Relaxed structures from a DFT study of Ti on Si's site in GeSi3 (P-4m2)

They can include metastable forms and reference structures, such as a clean host or a free molecule. Learned potentials proposed many of the starting structures, and made any amorphous part.

A periodic cell (Ge12Si35Ti, charge -3, atomic moments summing to 0.5 μB), relaxed in r2SCAN:
48
Lattice="-3.8855 -7.7711 -5.4926 3.8855 -7.7711 5.4926 -7.7711 3.8855 5.4926" pbc="T T T"
Si -2.11 -5.848 -2.886
Si -5.696 -5.822 -2.844
Si -1.944 -9.748 -2.711
Si -5.817 -7.727 -1.452
Si -1.954 -7.733 -1.482
Si -1.884 -11.74 -1.396
Si -5.908 -3.96 -1.355
Si -1.895 -3.94 -1.42
Ge -3.866 -7.806 -0.026
Ge -7.838 -3.868 0.011
Ge 0.002 -3.828 0.025
Ge -0.034 -12.307 0.148
Ge -3.882 -3.941 0.058
Si 0.003 -9.695 1.343
Si -3.866 -9.76 1.364
Si -3.901 -5.888 1.408
Si -7.79 -5.849 1.391
Si 0.005 -5.845 1.38
Si -3.881 -1.951 1.383
Si -7.842 -1.934 1.435
Si 0.021 -1.803 1.361
Ti -0.009 -11.741 2.628
Si -5.81 -9.749 2.697
Si -1.939 -5.855 2.734
Si -5.846 -1.96 2.718
Si -1.916 -1.917 2.719
Si -1.944 -9.721 2.761
Si -5.849 -5.912 2.756
Si -5.872 -11.686 4.031
Si -5.815 -3.925 4.04
Si -1.919 -3.882 4.023
Si -5.925 -7.866 4.117
Si -1.943 -7.795 4.096
Si 2.022 -7.798 4.091
Si -5.834 -0.018 4.067
Ge -7.783 -3.877 5.424
Ge -7.715 -11.325 5.543
Ge -3.914 -7.799 5.474
Ge 0.037 -7.786 5.468
Ge -3.862 -3.919 5.451
Ge 0.02 -3.934 5.453
Ge -3.873 -0.02 5.464
Si -3.892 -5.852 6.869
Si 0.055 -5.858 6.897
Si -3.887 -1.974 6.856
Si -1.922 -5.857 8.197
Si -5.808 -5.818 8.238
Si -5.834 -1.991 8.213

A periodic cell (Ge12Si35Ti, charge -3, atomic moments summing to 1.4 μB), relaxed in r2SCAN:
48
Lattice="-3.8855 -7.7711 -5.4926 3.8855 -7.7711 5.4926 -7.7711 3.8855 5.4926" pbc="T T T"
Si -5.742 -5.826 -2.835
Si -2.041 -5.825 -2.821
Si -1.943 -9.754 -2.712
Si -5.836 -7.732 -1.462
Si -1.944 -7.75 -1.471
Si -1.879 -11.748 -1.402
Si -5.962 -3.945 -1.396
Si -1.853 -3.928 -1.371
Ge 0.01 -15.194 0.022
Ge -3.883 -7.805 -0.045
Ge -7.844 -3.877 0.039
Ge -3.893 -3.91 0.013
Ge -0.001 -12.273 0.097
Si -3.861 -9.761 1.343
Si 0.002 -9.669 1.36
Si -7.796 -5.855 1.406
Si -3.909 -5.879 1.38
Si -0.001 -5.847 1.379
Si -7.809 -1.944 1.449
Si -3.87 -1.94 1.375
Si 0.033 -1.771 1.356
Ti -0.002 -11.762 2.597
Si -5.79 -9.756 2.703
Si -1.95 -5.861 2.726
Si -5.814 -1.961 2.725
Si -1.91 -1.923 2.715
Si -1.958 -9.733 2.762
Si 1.945 -9.732 2.762
Si -5.851 -5.905 2.756
Si -5.878 -11.691 4.05
Si -5.83 -3.926 4.04
Si -1.927 -3.89 4.038
Si -5.897 -7.858 4.105
Si -1.95 -7.8 4.089
Si 2.001 -7.806 4.068
Si -5.81 -0.017 4.063
Ge 0.031 -7.786 5.448
Ge -7.783 -3.881 5.437
Ge -3.91 -7.808 5.485
Ge -3.88 -3.913 5.458
Ge 0.027 -3.947 5.452
Ge -3.865 -0.031 5.479
Ge -7.721 0.074 5.547
Si -3.909 -5.862 6.874
Si 0.028 -5.868 6.897
Si -3.879 -1.977 6.875
Si -1.938 -5.863 8.2
Si -5.839 -1.997 8.209

A periodic cell (Ge12Si35Ti, charge -1, atomic moments summing to 0.6 μB), relaxed in r2SCAN:
48
Lattice="-3.8855 -7.7711 -5.4926 3.8855 -7.7711 5.4926 -7.7711 3.8855 5.4926" pbc="T T T"
Si -5.745 -5.806 -2.814
Si -2.053 -5.84 -2.834
Si -1.93 -9.747 -2.719
Si -1.949 -7.752 -1.46
Si -1.877 -11.757 -1.411
Si -5.836 -7.73 -1.427
Si -1.874 -3.947 -1.382
Si -5.926 -3.899 -1.31
Ge -3.876 -7.794 -0.03
Ge -7.877 -3.884 0.029
Ge -0.014 -12.335 0.085
Ge -3.894 -3.914 0.051
Si -3.846 -9.755 1.343
Si 0.004 -9.692 1.36
Si -7.785 -5.863 1.394
Si -3.902 -5.881 1.413
Si -0.007 -5.813 1.376
Si -7.819 -1.94 1.428
Si -3.871 -1.936 1.394
Si 0.035 -1.745 1.37
Ti -0.044 -11.803 2.574
Si -5.784 -9.769 2.679
Si -1.942 -5.841 2.739
Si -5.839 -1.984 2.727
Si -1.909 -1.906 2.723
Si -1.945 -9.708 2.772
Si -5.861 -5.915 2.768
Si -5.861 -11.709 4.008
Si -5.901 -7.898 4.1
Si -1.945 -7.778 4.106
Si 1.998 -7.803 4.068
Si -5.82 -3.938 4.063
Si -1.915 -3.877 4.051
Si -5.832 -0.029 4.062
Ge -7.729 -11.32 5.447
Ge -7.789 -3.855 5.436
Ge 0.04 -3.937 5.447
Ge -3.919 -7.805 5.47
Ge 0.039 -7.785 5.459
Ge -3.867 -3.911 5.46
Ge -3.888 -0.03 5.475
Ge -7.737 0.104 5.532
Si -3.897 -5.864 6.861
Si 0.04 -5.857 6.882
Si -3.881 -1.979 6.868
Si -1.929 -5.882 8.182
Si -5.818 -5.839 8.242
Si -5.847 -1.995 8.192

A periodic cell (Ge12Si35Ti, charge -1, atomic moments summing to 1.7 μB), relaxed in r2SCAN:
48
Lattice="-3.8855 -7.7711 -5.4926 3.8855 -7.7711 5.4926 -7.7711 3.8855 5.4926" pbc="T T T"
Si -5.779 -5.88 -2.817
Si -2.008 -5.849 -2.814
Si -1.943 -7.761 -1.451
Si -1.919 -11.687 -1.429
Si -5.843 -7.771 -1.437
Si -5.925 -3.969 -1.384
Si -1.857 -3.932 -1.388
Ge 0.003 -15.396 0.011
Ge -3.884 -7.803 -0.041
Ge -7.823 -3.862 0.031
Ge -3.875 -3.907 0.006
Si -3.876 -9.751 1.35
Si 0.004 -9.692 1.325
Si -3.881 -5.863 1.364
Si -7.776 -5.846 1.383
Si 0.002 -5.836 1.386
Si -7.798 -1.924 1.436
Si -3.871 -1.945 1.375
Si 0.019 -1.848 1.406
Ti -0.016 -11.896 2.547
Si -1.956 -9.75 2.73
Si -5.808 -9.721 2.704
Si -1.946 -5.859 2.727
Si -5.823 -5.849 2.715
Si -1.93 -1.951 2.735
Si -5.819 -1.943 2.721
Si -9.699 -5.841 2.756
Si -5.809 -3.899 4.047
Si -5.851 -11.651 4.059
Si -5.851 -7.787 4.06
Si -1.94 -7.81 4.071
Si 1.959 -7.789 4.078
Si -1.932 -3.909 4.054
Si -5.814 0 4.069
Ge -7.771 -3.863 5.426
Ge -7.768 -8.071 5.485
Ge -3.896 -7.798 5.467
Ge 0.006 -7.783 5.466
Ge -3.875 -3.904 5.467
Ge 0.017 -3.932 5.458
Ge -3.877 -0.026 5.483
Ge -7.729 0.052 5.524
Si 0.019 -5.852 6.896
Si -3.886 -5.849 6.864
Si -3.891 -1.97 6.878
Si -5.809 -5.864 8.222
Si -1.943 -5.835 8.21
Si -5.841 -1.969 8.219

A periodic cell (Ge12Si35Ti, charge +1, atomic moments summing to 0.6 μB), relaxed in r2SCAN:
48
Lattice="-3.8855 -7.7711 -5.4926 3.8855 -7.7711 5.4926 -7.7711 3.8855 5.4926" pbc="T T T"
Si -5.783 -5.876 -2.818
Si -2.016 -5.863 -2.82
Si -1.926 -11.688 -1.419
Si -5.84 -7.78 -1.423
Si -1.956 -7.778 -1.44
Si -1.875 -3.896 -1.361
Si -5.909 -3.91 -1.345
Ge -3.889 -7.794 -0.03
Ge -7.846 -3.896 0.044
Ge -3.884 -3.89 0.031
Si -3.872 -9.744 1.355
Si 0.004 -9.7 1.366
Si -7.771 -5.867 1.389
Si -3.883 -5.864 1.38
Si -0.005 -5.855 1.404
Si -7.789 -1.936 1.421
Si -3.877 -1.931 1.393
Si 0.004 -1.881 1.403
Ti -0.029 -11.964 2.522
Si -5.805 -9.736 2.707
Si -5.831 -5.859 2.726
Si -1.949 -5.853 2.737
Si -9.701 -5.849 2.741
Si -5.827 -1.968 2.735
Si -1.934 -1.96 2.741
Si -1.956 -9.731 2.752
Si -5.838 -11.669 4.052
Si -5.839 -7.808 4.06
Si -1.944 -7.788 4.093
Si 1.943 -7.77 4.091
Si -5.806 -3.92 4.06
Si -1.94 -3.91 4.072
Si -5.809 -0.014 4.058
Ge -7.773 -3.868 5.42
Ge -7.764 -11.586 5.469
Ge -7.762 -8.034 5.474
Ge -3.905 -7.801 5.474
Ge 0.002 -7.775 5.48
Ge -3.879 -3.904 5.479
Ge 0.012 -3.917 5.461
Ge -7.705 0.012 5.518
Ge -3.881 -0.032 5.484
Si -3.884 -5.855 6.862
Si 0.008 -5.834 6.884
Si -3.881 -1.971 6.88
Si -5.805 -5.843 8.242
Si -1.946 -5.849 8.212
Si -5.828 -1.964 8.219

A periodic cell (Ge24Si71Ti), relaxed in r2SCAN:
96
Lattice="7.7711 0 -10.9852 3.8855 11.6566 -5.4926 7.7711 3.8855 10.9852" pbc="T T T"
Si 9.67 5.778 -13.667
Si 9.728 9.758 -13.741
Si 9.732 7.776 -12.407
Si 9.709 11.702 -12.396
Si 13.594 11.714 -12.386
Ge 11.65 7.783 -10.972
Ge 7.778 11.644 -10.991
Ge 11.649 11.659 -10.987
Ge 7.768 3.142 -10.882
Si 7.768 5.824 -9.6
Si 11.634 5.822 -9.585
Si 7.768 9.696 -9.57
Si 11.651 9.726 -9.568
Si 15.539 13.563 -9.556
Ti 7.759 3.689 -8.388
Si 5.896 1.966 -8.278
Si 9.625 1.969 -8.28
Si 5.814 5.86 -8.19
Si 9.717 5.865 -8.194
Si 5.827 9.691 -8.233
Si 9.707 9.724 -8.224
Si 13.597 9.714 -8.226
Si 13.597 13.6 -8.214
Si 9.705 7.798 -6.859
Si 13.588 7.767 -6.891
Si 5.815 11.639 -6.921
Si 9.71 11.661 -6.866
Si 13.59 11.651 -6.875
Si 5.726 3.903 -6.807
Si 9.8 3.902 -6.816
Si 5.807 7.786 -6.841
Ge 7.761 7.795 -5.463
Ge 11.653 7.782 -5.475
Ge 11.658 11.64 -5.455
Ge 15.539 11.648 -5.476
Ge 7.744 11.67 -5.488
Ge 7.766 3.892 -5.445
Ge 11.728 3.873 -5.424
Ge 3.859 7.882 -5.439
Si 3.892 1.925 -4.088
Si 7.768 1.926 -4.066
Si 11.637 5.841 -4.086
Si 7.756 5.853 -4.067
Si 7.754 9.74 -4.069
Si 15.538 9.697 -4.075
Si 3.878 9.945 -4.135
Si 11.655 13.594 -4.074
Si 15.547 13.602 -4.086
Si 3.85 5.896 -4.03
Si 11.675 9.694 -4.036
Si 1.961 1.919 -2.765
Si 13.573 5.8 -2.771
Si 5.823 1.949 -2.726
Si 5.812 5.845 -2.72
Si 9.705 5.827 -2.73
Si 13.633 9.64 -2.687
Si 9.706 9.709 -2.734
Si 5.796 9.774 -2.748
Si 9.703 13.582 -2.744
Si 13.606 13.582 -2.739
Si 5.811 3.894 -1.382
Si 9.712 3.888 -1.381
Si 13.6 3.869 -1.431
Si 5.815 7.81 -1.403
Si 9.719 7.772 -1.386
Si 9.708 11.648 -1.391
Si 13.589 11.622 -1.403
Si 1.874 3.788 -1.341
Si 13.663 7.661 -1.344
Ge 15.534 4.232 -0.069
Ge 3.857 3.867 0.009
Ge 7.762 3.883 0.014
Ge 11.671 3.891 0.004
Ge 11.678 7.745 0.004
Ge 7.766 7.777 0.004
Ge 7.76 11.647 0.004
Ge 11.655 11.644 0.009
Ge 15.55 11.661 -0.031
Si 3.85 1.947 1.437
Si 7.758 5.83 1.41
Si 11.677 5.826 1.434
Si 7.772 9.711 1.418
Si 11.667 9.694 1.406
Si 11.656 13.583 1.409
Si 5.809 5.827 2.745
Si 9.713 5.811 2.744
Si 9.725 9.71 2.759
Si 9.713 13.577 2.754
Si 5.836 3.875 4.074
Si 9.712 3.871 4.094
Si 9.694 7.758 4.082
Si 9.714 11.65 4.109
Ge 7.769 3.868 5.494
Ge 7.761 7.757 5.5
Ge 11.569 7.811 5.573
Si 7.768 5.809 6.895

A periodic cell (Ge24Si71Ti, charge +2), relaxed in r2SCAN:
96
Lattice="7.7711 0 -10.9852 3.8855 11.6566 -5.4926 7.7711 3.8855 10.9852" pbc="T T T"
Si 9.73 7.776 -12.388
Si 9.7 11.672 -12.366
Si 13.616 11.676 -12.357
Ge 11.659 7.78 -10.975
Ge 11.656 11.654 -10.988
Si 11.655 5.827 -9.588
Si 7.766 5.864 -9.604
Si 7.767 9.722 -9.558
Si 11.659 9.721 -9.577
Si 15.535 13.601 -9.551
Ti 7.758 3.455 -8.534
Si 9.704 1.883 -8.294
Si 9.72 5.84 -8.234
Si 9.717 9.718 -8.237
Si 13.597 9.726 -8.231
Si 5.766 3.89 -6.852
Si 9.769 3.886 -6.862
Si 5.844 7.791 -6.868
Si 9.705 7.784 -6.883
Si 13.594 7.783 -6.895
Si 5.863 11.703 -6.881
Si 9.724 11.664 -6.895
Si 13.59 11.666 -6.893
Ge 7.771 3.886 -5.472
Ge 11.716 3.883 -5.453
Ge 7.779 7.793 -5.474
Ge 11.655 7.782 -5.493
Ge 7.796 11.669 -5.475
Ge 11.657 11.668 -5.485
Ge 15.525 11.672 -5.485
Si 3.891 1.935 -4.075
Si 7.769 1.928 -4.086
Si 3.891 5.871 -4.068
Si 7.766 5.852 -4.086
Si 11.635 5.851 -4.09
Si 7.77 9.732 -4.073
Si 11.643 9.724 -4.091
Si 15.534 9.728 -4.09
Si 11.659 13.608 -4.087
Si 15.536 13.609 -4.082
Si 3.89 9.752 -4.026
Si 13.589 5.859 -2.764
Si 13.589 9.73 -2.758
Si 17.472 9.726 -2.75
Si 5.832 1.956 -2.737
Si 9.704 1.957 -2.732
Si 5.83 5.835 -2.733
Si 9.706 5.836 -2.739
Si 5.845 9.731 -2.712
Si 9.713 9.728 -2.737
Si 13.597 13.613 -2.742
Si 17.464 13.619 -2.726
Si 1.944 3.905 -1.404
Si 5.827 3.893 -1.392
Si 9.699 3.898 -1.396
Si 13.554 3.949 -1.388
Si 5.835 7.778 -1.387
Si 9.701 7.785 -1.402
Si 13.582 7.795 -1.415
Si 9.714 11.669 -1.392
Si 13.569 11.663 -1.409
Ge 3.881 3.887 0
Ge 7.765 3.897 0.012
Ge 11.626 3.902 0.024
Ge 15.529 7.612 -0.044
Ge 7.774 7.784 0.016
Ge 11.648 7.771 -0.005
Ge 7.791 11.662 0.027
Ge 11.649 11.671 0.019
Ge 15.528 11.694 -0.043
Si 3.9 1.959 1.415
Si 7.754 5.839 1.407
Si 11.624 5.849 1.419
Si 7.772 9.722 1.422
Si 11.647 9.713 1.399
Si 11.651 13.624 1.413
Si 5.817 5.845 2.75
Si 13.59 5.772 2.693
Si 5.84 1.946 2.752
Si 9.686 5.838 2.755
Si 9.717 9.737 2.758
Si 13.582 9.729 2.756
Si 9.724 13.619 2.767
Si 13.582 13.605 2.76
Si 5.838 3.895 4.073
Si 9.701 3.895 4.092
Si 9.689 7.787 4.082
Si 9.698 11.682 4.106
Ge 11.649 15.454 5.413
Ge 7.764 3.902 5.498
Ge 11.636 3.884 5.496
Ge 7.759 7.785 5.5
Ge 11.586 7.784 5.535
Ge 11.65 11.692 5.484
Si 7.767 5.841 6.895
Si 9.708 5.855 8.232

A periodic cell (Ge24Si71Ti, charge -1, atomic moments summing to 0.6 μB), relaxed in r2SCAN:
96
Lattice="7.7711 0 -10.9852 3.8855 11.6566 -5.4926 7.7711 3.8855 10.9852" pbc="T T T"
Si 9.682 5.796 -13.671
Si 9.739 9.763 -13.742
Si 9.732 7.79 -12.404
Si 9.713 11.715 -12.404
Si 13.6 11.715 -12.409
Ge 7.783 0.371 -10.983
Ge 11.659 7.779 -10.975
Ge 11.659 11.661 -10.998
Ge 7.771 3.261 -10.872
Si 11.645 5.82 -9.585
Si 7.789 5.851 -9.623
Si 7.772 9.716 -9.57
Si 11.657 9.728 -9.576
Si 15.547 13.579 -9.562
Ti 7.726 3.733 -8.378
Si 5.906 1.988 -8.278
Si 9.617 1.955 -8.306
Si 5.832 5.846 -8.197
Si 9.725 5.858 -8.215
Si 5.835 9.706 -8.229
Si 9.715 9.722 -8.228
Si 13.602 9.722 -8.228
Si 9.807 3.852 -6.864
Si 5.815 7.784 -6.856
Si 9.715 7.787 -6.871
Si 13.591 7.774 -6.892
Si 5.802 11.644 -6.902
Si 9.715 11.661 -6.874
Si 13.596 11.661 -6.875
Si 5.719 3.9 -6.782
Ge 3.899 0.001 -5.499
Ge 7.768 3.887 -5.454
Ge 7.77 7.795 -5.474
Ge 11.656 7.787 -5.474
Ge 7.752 11.677 -5.497
Ge 11.66 11.652 -5.46
Ge 15.547 11.656 -5.478
Ge 11.696 3.896 -5.43
Ge 3.872 7.876 -5.443
Si 3.887 1.932 -4.081
Si 7.776 1.927 -4.074
Si 7.772 5.85 -4.078
Si 11.655 5.85 -4.073
Si 7.757 9.742 -4.078
Si 15.544 9.707 -4.074
Si 3.886 9.93 -4.143
Si 11.659 13.607 -4.075
Si 15.556 13.612 -4.086
Si 3.857 5.9 -4.033
Si 11.676 9.707 -4.043
Si 13.586 5.81 -2.753
Si 5.8 9.763 -2.751
Si 1.959 1.926 -2.75
Si 5.831 1.95 -2.733
Si 9.718 1.95 -2.726
Si 5.825 5.842 -2.729
Si 9.713 5.837 -2.729
Si 9.708 9.717 -2.737
Si 13.63 9.662 -2.693
Si 9.703 13.592 -2.749
Si 13.61 13.598 -2.744
Si 5.818 3.894 -1.387
Si 9.726 3.895 -1.382
Si 13.639 3.879 -1.405
Si 13.666 7.691 -1.35
Si 5.823 7.804 -1.409
Si 9.725 7.78 -1.385
Si 13.589 11.643 -1.406
Si 9.71 11.658 -1.392
Si 1.886 3.816 -1.347
Ge 3.868 3.866 0.008
Ge 7.77 3.893 0.008
Ge 11.687 3.903 0.004
Ge 7.77 7.784 0.004
Ge 11.684 7.753 0.006
Ge 7.755 11.658 -0.003
Ge 11.656 11.652 0.012
Ge 15.547 11.689 -0.028
Si 3.848 1.944 1.439
Si 7.764 5.838 1.41
Si 11.686 5.834 1.441
Si 7.778 9.723 1.414
Si 11.675 9.699 1.412
Si 11.661 13.592 1.414
Si 5.817 5.831 2.746
Si 9.717 5.82 2.741
Si 9.727 9.72 2.758
Si 9.716 13.597 2.758
Si 5.824 3.882 4.083
Si 9.714 3.883 4.097
Si 9.692 7.767 4.082
Si 9.723 11.662 4.106
Ge 7.766 3.877 5.492
Ge 7.761 7.765 5.501
Ge 11.562 7.816 5.578
Si 7.773 5.816 6.9

A periodic cell (Ge24Si71Ti, charge +1, atomic moments summing to 0.5 μB), relaxed in r2SCAN:
96
Lattice="7.7711 0 -10.9852 3.8855 11.6566 -5.4926 7.7711 3.8855 10.9852" pbc="T T T"
Si 9.718 9.735 -13.73
Si 9.737 7.78 -12.398
Si 9.711 11.683 -12.39
Si 13.603 11.686 -12.384
Ge 7.77 0.075 -10.963
Ge 7.768 3.68 -10.968
Ge 11.66 7.78 -10.973
Ge 11.656 11.656 -10.992
Si 11.656 5.824 -9.586
Si 7.771 5.878 -9.605
Si 7.771 9.719 -9.565
Si 11.658 9.724 -9.575
Si 15.544 13.581 -9.556
Ti 7.764 3.574 -8.454
Si 5.879 1.916 -8.304
Si 9.658 1.917 -8.302
Si 5.814 5.85 -8.218
Si 9.725 5.851 -8.22
Si 5.826 9.722 -8.227
Si 9.716 9.722 -8.233
Si 13.6 9.723 -8.231
Si 5.834 7.791 -6.867
Si 9.709 7.79 -6.873
Si 13.597 7.779 -6.893
Si 5.823 11.67 -6.874
Si 9.717 11.664 -6.884
Si 13.596 11.664 -6.888
Si 5.754 3.889 -6.837
Si 9.789 3.89 -6.842
Ge 7.773 3.893 -5.457
Ge 3.88 7.801 -5.479
Ge 7.774 7.795 -5.472
Ge 11.661 7.781 -5.484
Ge 7.772 11.672 -5.482
Ge 11.658 11.662 -5.481
Ge 15.539 11.666 -5.486
Ge 11.729 3.883 -5.434
Si 3.884 1.923 -4.072
Si 7.771 1.927 -4.08
Si 3.888 5.861 -4.066
Si 7.77 5.855 -4.078
Si 11.654 5.85 -4.075
Si 7.766 9.736 -4.072
Si 11.653 9.72 -4.079
Si 15.54 9.721 -4.087
Si 3.893 9.769 -4.082
Si 11.658 13.605 -4.083
Si 15.544 13.609 -4.083
Si 1.94 1.946 -2.735
Si 5.828 1.952 -2.736
Si 9.712 1.954 -2.732
Si 5.829 5.835 -2.729
Si 9.715 5.833 -2.734
Si 13.602 5.835 -2.743
Si 5.826 9.733 -2.729
Si 9.712 9.723 -2.737
Si 13.601 9.712 -2.743
Si 17.475 9.716 -2.739
Si 9.715 13.599 -2.743
Si 13.602 13.609 -2.743
Si 1.929 3.889 -1.392
Si 5.827 3.891 -1.39
Si 9.714 3.894 -1.389
Si 13.604 3.91 -1.383
Si 5.835 7.784 -1.39
Si 9.715 7.781 -1.396
Si 13.61 7.774 -1.396
Si 9.715 11.664 -1.394
Si 13.577 11.657 -1.41
Ge 3.878 3.881 0.001
Ge 7.77 3.892 0.01
Ge 11.658 3.899 0.013
Ge 7.778 7.779 0.012
Ge 11.664 7.765 0.001
Ge 7.773 11.657 0.005
Ge 11.654 11.666 0.016
Ge 15.542 11.7 -0.047
Ge 15.54 15.539 -0.005
Si 3.876 1.956 1.423
Si 7.765 5.835 1.408
Si 11.661 5.839 1.424
Si 7.772 9.721 1.414
Si 11.655 9.709 1.401
Si 11.658 13.61 1.415
Si 5.823 5.839 2.749
Si 9.708 5.832 2.748
Si 9.718 9.729 2.755
Si 9.724 13.617 2.765
Si 5.843 3.89 4.077
Si 9.709 3.892 4.093
Si 9.694 7.777 4.08
Si 9.713 11.672 4.1
Ge 7.771 3.891 5.501
Ge 7.764 7.776 5.502
Ge 11.582 7.777 5.551
Si 7.773 5.832 6.901

A periodic cell (Ge12Si35Ti), relaxed in r2SCAN:
48
Lattice="-3.8855 -7.7711 -5.4926 3.8855 -7.7711 5.4926 -7.7711 3.8855 5.4926" pbc="T T T"
Si -1.968 -9.715 -2.765
Si -5.975 -5.847 -2.636
Si -1.966 -11.661 -1.444
Si -5.877 -7.806 -1.364
Si -1.95 -7.8 -1.395
Si -5.87 -3.88 -1.372
Si -1.951 -3.886 -1.397
Ge -3.904 -7.785 0.003
Ge -0.016 -7.801 0.011
Ge -7.799 -3.885 0.03
Ge -3.897 -3.885 -0.001
Ge -0.016 -3.9 0.012
Ti -0.07 -13.657 1.371
Si -0.031 -9.762 1.399
Si -3.9 -9.731 1.395
Si -0.018 -5.855 1.398
Si -7.79 -5.844 1.4
Si -3.892 -5.831 1.384
Si -3.899 -1.956 1.41
Si -7.776 -1.945 1.42
Si -0.023 -1.941 1.404
Si 1.914 -9.763 2.705
Si -5.845 -9.734 2.734
Si -1.968 -9.739 2.75
Si 1.916 -5.863 2.743
Si -5.827 -5.826 2.722
Si -1.959 -5.844 2.745
Si -9.65 -1.955 2.805
Si -5.836 -1.953 2.753
Si -1.962 -1.945 2.752
Si -5.813 -11.694 4.043
Si -5.814 -7.774 4.044
Si 1.904 -7.832 4.045
Si -1.947 -7.794 4.081
Si -5.843 -3.902 4.085
Si -1.949 -3.897 4.079
Si -5.844 -0.009 4.086
Ge -7.772 -7.732 5.407
Ge -3.896 -7.793 5.485
Ge 0 -7.802 5.488
Ge -3.898 -3.9 5.484
Ge -0.003 -3.897 5.484
Ge -3.928 -0.034 5.527
Si -0.017 -5.853 6.867
Si -3.914 -5.849 6.869
Si -3.915 -1.978 6.906
Si -1.959 -5.861 8.199
Ge -3.898 -4.003 10.865

A periodic cell (Ge12Si35Ti), relaxed in r2SCAN:
48
Lattice="-3.8855 -7.7711 -5.4926 3.8855 -7.7711 5.4926 -7.7711 3.8855 5.4926" pbc="T T T"
Si -1.952 -9.675 -2.729
Si -5.968 -5.807 -2.651
Si -1.976 -11.624 -1.413
Si -5.867 -7.758 -1.361
Si -1.935 -7.759 -1.362
Si -5.867 -3.857 -1.353
Si -1.934 -3.846 -1.349
Ge -3.903 -11.635 0.021
Ge -7.801 -7.767 0.047
Ge -0.006 -7.768 0.049
Ge -3.9 -7.748 0.018
Ge -7.799 -3.852 0.048
Ge -3.895 -3.859 0.023
Ge 0.003 -3.862 0.053
Ti -0.015 -13.602 1.406
Si -3.907 -9.692 1.416
Si -0.033 -9.726 1.428
Si -7.78 -5.81 1.426
Si -3.888 -5.802 1.411
Si -0.014 -5.818 1.429
Si -7.753 -1.914 1.441
Si -3.882 -1.929 1.433
Si 0 -1.909 1.431
Si 1.909 -9.728 2.743
Si -5.85 -9.699 2.76
Si -1.976 -9.708 2.774
Si -5.821 -5.801 2.751
Si -1.956 -5.811 2.774
Si 1.92 -5.823 2.773
Si -5.816 -1.921 2.776
Si -1.944 -1.912 2.772
Si -9.609 -1.909 2.852
Si -5.822 -11.66 4.074
Si -1.955 -7.762 4.107
Si 1.903 -7.79 4.076
Si -5.824 -7.741 4.076
Si -5.844 -3.87 4.107
Si -1.957 -3.86 4.103
Si -5.842 0.022 4.109
Ge -7.786 -7.687 5.426
Ge -3.901 -7.761 5.513
Ge -0.011 -7.774 5.513
Ge -3.902 -3.872 5.513
Si -3.921 -5.819 6.903
Si -0.047 -5.823 6.892
Si -3.916 -1.94 6.924
Si -1.971 -5.825 8.232
Ge -3.903 -3.967 10.907

A periodic cell (Ge24Si71Ti), relaxed in r2SCAN:
96
Lattice="7.7711 0 -10.9852 3.8855 11.6566 -5.4926 7.7711 3.8855 10.9852" pbc="T T T"
Si 9.716 9.714 -13.734
Si 9.714 7.773 -12.389
Si 9.692 11.64 -12.366
Si 13.618 11.638 -12.368
Ge 7.771 7.78 -10.988
Ge 11.658 7.775 -10.989
Ge 7.756 11.641 -10.964
Ge 11.655 11.657 -10.988
Si 7.771 5.837 -9.588
Si 11.646 5.83 -9.588
Si 7.771 9.704 -9.573
Si 11.66 9.714 -9.583
Si 15.532 13.593 -9.592
Ti 7.77 1.945 -9.538
Si 9.861 1.94 -8.161
Si 9.71 5.826 -8.241
Si 9.719 9.713 -8.238
Si 13.602 9.712 -8.236
Si 5.808 3.899 -6.875
Si 9.734 3.898 -6.874
Si 5.827 7.767 -6.9
Si 9.711 7.768 -6.899
Si 13.595 7.769 -6.897
Si 5.842 11.644 -6.918
Si 9.711 11.658 -6.902
Si 13.599 11.657 -6.899
Ge 3.875 3.897 -5.468
Ge 7.771 3.882 -5.494
Ge 11.67 3.902 -5.471
Ge 3.888 7.765 -5.497
Ge 7.769 7.764 -5.495
Ge 11.653 7.771 -5.495
Ge 7.772 11.651 -5.495
Ge 11.654 11.662 -5.502
Ge 15.542 11.652 -5.495
Si 3.883 1.941 -4.089
Si 7.767 1.94 -4.092
Si 3.886 5.84 -4.083
Si 7.775 5.823 -4.089
Si 11.667 5.84 -4.075
Si 3.886 9.704 -4.096
Si 7.771 9.708 -4.095
Si 11.645 9.72 -4.105
Si 15.538 9.709 -4.092
Si 11.687 13.599 -4.096
Si 15.55 13.596 -4.094
Si 9.709 1.941 -2.75
Si 5.829 9.715 -2.754
Si 9.712 9.717 -2.751
Si 13.583 9.725 -2.765
Si 9.755 13.598 -2.751
Si 1.943 1.945 -2.747
Si 5.824 1.944 -2.748
Si 5.833 5.83 -2.747
Si 9.717 5.829 -2.743
Si 13.609 5.836 -2.743
Si 13.617 13.598 -2.744
Si 1.957 3.902 -1.424
Si 5.827 3.887 -1.406
Si 9.713 3.883 -1.406
Si 13.582 3.875 -1.426
Si 5.829 7.775 -1.408
Si 9.71 7.775 -1.406
Si 13.585 7.79 -1.422
Si 9.716 11.656 -1.404
Si 13.597 11.654 -1.404
Ge 15.542 7.829 -0.064
Ge 3.886 3.886 -0.001
Ge 7.77 3.885 -0.004
Ge 11.653 3.882 -0.002
Ge 7.768 7.771 -0.001
Ge 11.652 7.773 -0.003
Ge 7.783 11.634 0.017
Ge 11.656 11.654 0.002
Si 3.942 1.94 1.396
Si 7.74 5.827 1.398
Si 11.6 5.828 1.395
Si 7.781 9.698 1.419
Si 11.653 9.71 1.404
Si 11.652 13.597 1.402
Si 5.809 5.826 2.746
Si 9.672 5.826 2.742
Si 13.598 9.711 2.742
Si 9.699 13.591 2.731
Si 13.601 13.587 2.738
Si 13.452 5.827 2.824
Si 9.72 9.707 2.759
Si 5.827 3.883 4.088
Si 9.714 3.886 4.089
Si 9.717 7.763 4.094
Si 9.714 11.658 4.088
Ge 11.654 15.487 5.427
Ge 7.77 3.883 5.491
Ge 7.769 7.769 5.488
Si 7.775 5.827 6.891
Si 9.717 9.727 8.227
